Relaxed crystal structures

Mn2Pt (Immm), relaxed in r2SCAN:
{"group": "Immm", "cell": {"a": 2.854, "b": 8.318, "c": 3.712}, "sites": [["Pt", "2a", 0, 0, 0], ["Mn", "4g", 0, 0.3355, 0]]}

Pt2MnGa (I4/mmm), relaxed in r2SCAN:
{"group": "I4/mmm", "cell": {"a": 4.01, "c": 7.286}, "sites": [["Mn", "2a", 0, 0, 0], ["Ga", "2b", 0, 0, 0.5], ["Pt", "4d", 0, 0.5, 0.25]]}
